Relaxed surfaces of TmMn6Si6 (P6/mmm)

Miller indices refer to the conventional cell with roughly a = 5.0 Å, c = 7.9 Å. A slab's termination, or an adsorbate's site, needn't be the most stable one. Unless it was free, the lattice is the bulk crystal's, which may come from another functional.

A (10-10) slab (36 Mn, 36 Si and 6 Tm atoms), relaxed in r2SCAN with the first 26 atoms held:
78
Lattice="5.0323 0 0 0 15.7277 0 0 0 26.9216" pbc="T T F"
Si 0 0 12.008
Si 0 3.932 12.008
Si 0 7.864 12.008
Si 0 11.796 12.008
Mn 1.258 1.976 12.734
Mn 3.774 1.976 12.734
Mn 1.258 5.888 12.734
Mn 3.774 5.888 12.734
Mn 1.258 9.839 12.734
Mn 3.774 9.839 12.734
Mn 1.258 13.752 12.734
Mn 3.774 13.752 12.734
Si 2.516 0 13.461
Si 2.516 3.932 13.461
Si 2.516 7.864 13.461
Si 2.516 11.796 13.461
Tm 0 0 14.913
Mn 2.516 1.976 14.913
Si 0 2.742 14.913
Si 0 5.122 14.913
Mn 2.516 5.888 14.913
Tm 0 7.864 14.913
Mn 2.516 9.839 14.913
Si 0 10.605 14.913
Si 0 12.986 14.913
Mn 2.516 13.752 14.913
Si 2.516 0 7.698
Si 2.516 7.864 7.698
Si 2.516 3.932 7.99
Si 2.516 11.796 7.99
Mn 1.31 1.968 8.411
Mn 3.723 1.968 8.411
Mn 1.31 5.896 8.411
Mn 3.723 5.896 8.411
Mn 1.31 9.832 8.411
Mn 3.723 9.832 8.411
Mn 1.31 13.76 8.411
Mn 3.723 13.76 8.411
Si 0 0 8.868
Si 0 7.864 8.868
Si 0 3.932 9.104
Si 0 11.796 9.104
Mn 0 1.959 10.536
Mn 0 5.905 10.536
Mn 0 9.823 10.536
Mn 0 13.769 10.536
Tm 2.516 0 10.569
Si 2.516 2.744 10.636
Si 2.516 5.12 10.636
Tm 2.516 7.864 10.569
Si 2.516 10.608 10.636
Si 2.516 12.984 10.636
Si 2.516 0 16.386
Si 2.516 3.932 16.427
Si 2.516 7.864 16.386
Si 2.516 11.796 16.427
Mn 1.249 1.953 17.062
Mn 3.783 1.953 17.062
Mn 1.249 5.911 17.062
Mn 3.783 5.911 17.062
Mn 1.249 9.817 17.062
Mn 3.783 9.817 17.062
Mn 1.249 13.774 17.062
Mn 3.783 13.774 17.062
Si 0 3.932 17.531
Si 0 11.796 17.531
Si 0 0 17.836
Si 0 7.864 17.836
Si 2.516 2.74 19.083
Si 2.516 5.123 19.083
Si 2.516 10.604 19.083
Si 2.516 12.987 19.083
Tm 2.516 0 19.329
Tm 2.516 7.864 19.329
Mn 0 1.982 19.372
Mn 0 5.882 19.372
Mn 0 9.846 19.372
Mn 0 13.746 19.372

A (10-11) slab (36 Mn, 36 Si and 6 Tm atoms), relaxed in r2SCAN:
78
Lattice="5.0323 0 0 0 17.9814 0 0 0 25.5817" pbc="T T F"
Si 2.516 0.687 7.661
Si 0 9.678 7.661
Mn 1.255 2.803 7.946
Mn 3.777 2.803 7.946
Si 2.516 6.128 7.893
Mn 0 7.21 7.858
Mn 1.261 11.793 7.946
Mn 3.771 11.793 7.946
Si 0 15.118 7.893
Mn 2.516 16.201 7.858
Si 0 4.818 8.484
Si 2.516 13.809 8.484
Tm 2.516 8.908 8.785
Tm 0 17.899 8.785
Si 2.516 4.187 9.62
Si 0 13.178 9.62
Mn 2.516 1.762 9.965
Mn 1.23 6.214 9.996
Mn 3.802 6.214 9.996
Mn 0 10.753 9.965
Mn 1.286 15.205 9.996
Mn 3.746 15.205 9.996
Si 0 8.313 10.202
Si 2.516 17.304 10.202
Si 0 2.3 10.36
Si 2.516 11.291 10.36
Si 0 4.442 11.482
Si 2.516 7.601 11.485
Si 2.516 13.433 11.482
Si 0 16.592 11.485
Mn 1.263 0.656 11.84
Mn 3.769 0.656 11.84
Mn 2.516 5.157 11.846
Mn 1.253 9.647 11.84
Mn 3.78 9.647 11.84
Mn 0 14.148 11.846
Si 2.516 2.714 12.209
Si 0 11.705 12.209
Tm 0 6.878 12.791
Tm 2.516 15.869 12.791
Si 0 2.052 13.373
Si 2.516 11.042 13.373
Mn 1.253 4.109 13.741
Mn 3.78 4.109 13.741
Mn 2.516 8.6 13.736
Mn 1.263 13.1 13.741
Mn 3.769 13.1 13.741
Mn 0 17.59 13.736
Si 2.516 0.324 14.099
Si 2.516 6.155 14.097
Si 0 9.314 14.099
Si 0 15.146 14.097
Si 2.516 2.465 15.221
Si 0 11.456 15.221
Si 0 5.444 15.38
Si 2.516 14.434 15.38
Mn 0 3.003 15.617
Mn 1.23 7.543 15.585
Mn 3.802 7.543 15.585
Mn 2.516 11.994 15.617
Mn 1.286 16.533 15.585
Mn 3.746 16.533 15.585
Si 0 0.578 15.962
Si 2.516 9.569 15.962
Tm 2.516 4.848 16.797
Tm 0 13.839 16.797
Si 0 8.938 17.098
Si 2.516 17.929 17.098
Mn 1.261 1.963 17.636
Mn 3.771 1.963 17.636
Mn 1.255 10.954 17.636
Mn 3.777 10.954 17.636
Mn 0 6.546 17.724
Si 2.516 7.629 17.689
Mn 2.516 15.537 17.724
Si 0 16.619 17.689
Si 0 4.079 17.92
Si 2.516 13.07 17.92

A (20-21) slab (36 Mn, 36 Si and 6 Tm atoms, net moment 0.5 μB), relaxed in r2SCAN with the first 28 atoms held:
78
Lattice="5.0323 0 0 2.5161 16.3203 0 0 0 27.5495" pbc="T T F"
Si 5.032 10.592 11.5
Tm 2.516 6.415 11.85
Si 5.032 2.237 12.2
Mn 1.258 0.158 12.377
Mn 3.774 0.158 12.377
Mn 5.032 8.318 12.377
Si 5.032 14.381 12.55
Si 2.516 9.057 12.582
Si 5.032 6.027 13.25
Si 2.516 11.351 13.218
Mn 1.258 3.929 13.422
Mn 3.774 3.929 13.422
Mn 5.032 12.089 13.422
Si 2.516 1.85 13.6
Tm 2.516 13.993 13.95
Si 5.032 9.816 14.3
Mn 1.258 7.736 14.477
Mn 3.774 7.736 14.477
Mn 5.032 15.897 14.477
Si 2.516 5.639 14.65
Si 5.032 0.315 14.682
Si 5.032 2.609 15.318
Si 5.032 13.605 15.35
Mn 2.516 3.347 15.522
Mn 3.774 11.507 15.522
Mn 6.29 11.507 15.522
Si 2.516 9.428 15.7
Tm 5.032 5.251 16.05
Tm 5.032 7.495 7.686
Mn 2.516 9.516 8.117
Mn 1.28 1.284 8.167
Mn 3.752 1.284 8.167
Si 2.516 3.332 8.219
Si 2.516 15.531 8.331
Si 5.032 10.102 8.556
Si 2.516 7.211 8.998
Mn 2.516 13.18 9.084
Mn 1.288 5.111 9.227
Mn 3.744 5.111 9.227
Si 5.032 12.37 9.266
Si 5.032 3.038 9.363
Tm 5.032 15.116 9.612
Mn 5.032 0.778 10.293
Mn 3.761 8.867 10.324
Mn 6.304 8.867 10.324
Si 2.516 10.936 10.274
Si 5.032 6.806 10.446
Si 2.516 1.428 10.563
Si 2.516 14.784 11.112
Si 2.516 3.74 11.167
Mn 5.032 4.52 11.321
Mn 3.761 12.685 11.358
Mn 6.304 12.685 11.358
Si 2.516 1.039 16.464
Mn 3.761 15.281 16.531
Mn 6.304 15.281 16.531
Mn 2.516 7.128 16.592
Si 5.032 7.934 16.712
Si 2.516 13.205 16.8
Si 5.032 10.259 17.331
Si 5.032 0.713 17.58
Mn 1.236 2.778 17.573
Mn 3.797 2.778 17.573
Si 2.516 4.812 17.637
Mn 2.516 10.912 17.605
Tm 5.032 12.905 18.277
Si 2.516 8.677 18.478
Si 5.032 15.682 18.619
Mn 1.204 6.593 18.667
Mn 3.828 6.593 18.667
Si 5.032 4.452 18.819
Mn 2.516 14.864 18.822
Si 2.516 1.679 19.349
Si 2.516 12.502 19.538
Si 5.032 8.405 19.661
Mn 3.798 10.439 19.701
Mn 6.266 10.439 19.701
Mn 5.032 1.982 19.768

A (11-20) slab (60 Mn, 60 Si and 10 Tm atoms), relaxed in r2SCAN with the first 52 atoms held:
130
Lattice="8.7162 0 0 0 15.7277 0 0 0 26.6227" pbc="T T F"
Mn 2.179 1.976 11.424
Mn 6.537 1.976 11.424
Mn 2.179 5.888 11.424
Mn 6.537 5.888 11.424
Mn 2.179 9.839 11.424
Mn 6.537 9.839 11.424
Mn 2.179 13.752 11.424
Mn 6.537 13.752 11.424
Si 1.453 0 12.682
Tm 4.358 0 12.682
Si 7.263 0 12.682
Mn 0 1.976 12.682
Si 4.358 2.742 12.682
Si 1.453 3.932 12.682
Si 7.263 3.932 12.682
Si 4.358 5.122 12.682
Mn 0 5.888 12.682
Si 1.453 7.864 12.682
Tm 4.358 7.864 12.682
Si 7.263 7.864 12.682
Mn 0 9.839 12.682
Si 4.358 10.605 12.682
Si 1.453 11.796 12.682
Si 7.263 11.796 12.682
Si 4.358 12.986 12.682
Mn 0 13.752 12.682
Mn 2.179 1.976 13.94
Mn 6.537 1.976 13.94
Mn 2.179 5.888 13.94
Mn 6.537 5.888 13.94
Mn 2.179 9.839 13.94
Mn 6.537 9.839 13.94
Mn 2.179 13.752 13.94
Mn 6.537 13.752 13.94
Tm 0 0 15.198
Si 2.905 0 15.198
Si 5.811 0 15.198
Mn 4.358 1.976 15.198
Si 0 2.742 15.198
Si 2.905 3.932 15.198
Si 5.811 3.932 15.198
Si 0 5.122 15.198
Mn 4.358 5.888 15.198
Tm 0 7.864 15.198
Si 2.905 7.864 15.198
Si 5.811 7.864 15.198
Mn 4.358 9.839 15.198
Si 0 10.605 15.198
Si 2.905 11.796 15.198
Si 5.811 11.796 15.198
Si 0 12.986 15.198
Mn 4.358 13.752 15.198
Tm 4.358 0 7.601
Tm 4.358 7.864 7.601
Si 1.438 0 7.727
Si 7.279 0 7.727
Mn 0 1.997 7.654
Mn 0 5.867 7.654
Si 1.438 7.864 7.727
Si 7.279 7.864 7.727
Mn 0 9.861 7.654
Mn 0 13.731 7.654
Si 4.358 2.748 7.99
Si 1.446 3.932 8.018
Si 7.27 3.932 8.018
Si 4.358 5.116 7.99
Si 4.358 10.612 7.99
Si 1.446 11.796 8.018
Si 7.27 11.796 8.018
Si 4.358 12.98 7.99
Mn 2.21 1.946 8.87
Mn 6.506 1.946 8.87
Mn 2.21 5.918 8.87
Mn 6.506 5.918 8.87
Mn 2.21 9.81 8.87
Mn 6.506 9.81 8.87
Mn 2.21 13.781 8.87
Mn 6.506 13.781 8.87
Si 2.914 0 10.145
Si 5.802 0 10.145
Si 2.914 7.864 10.145
Si 5.802 7.864 10.145
Tm 0 0 10.2
Mn 4.358 1.94 10.234
Si 0 2.737 10.207
Si 2.972 3.932 10.163
Si 5.744 3.932 10.163
Si 0 5.127 10.207
Mn 4.358 5.924 10.234
Tm 0 7.864 10.2
Mn 4.358 9.804 10.234
Si 0 10.6 10.207
Si 2.972 11.796 10.163
Si 5.744 11.796 10.163
Si 0 12.991 10.207
Mn 4.358 13.787 10.234
Mn 2.159 1.947 16.469
Mn 6.558 1.947 16.469
Mn 2.159 5.917 16.469
Mn 6.558 5.917 16.469
Mn 2.159 9.811 16.469
Mn 6.558 9.811 16.469
Mn 2.159 13.781 16.469
Mn 6.558 13.781 16.469
Si 4.358 2.755 17.486
Si 4.358 5.109 17.486
Si 4.358 10.618 17.486
Si 4.358 12.973 17.486
Tm 4.358 0 17.698
Mn 0 2.042 17.742
Si 1.562 3.932 17.713
Si 7.154 3.932 17.713
Mn 0 5.822 17.742
Tm 4.358 7.864 17.698
Mn 0 9.905 17.742
Si 1.562 11.796 17.713
Si 7.154 11.796 17.713
Mn 0 13.686 17.742
Si 1.407 0 17.926
Si 7.309 0 17.926
Si 1.407 7.864 17.926
Si 7.309 7.864 17.926
Mn 2.488 2.022 19.052
Mn 6.228 2.022 19.052
Mn 2.488 5.842 19.052
Mn 6.228 5.842 19.052
Mn 2.488 9.886 19.052
Mn 6.228 9.886 19.052
Mn 2.488 13.705 19.052
Mn 6.228 13.705 19.052
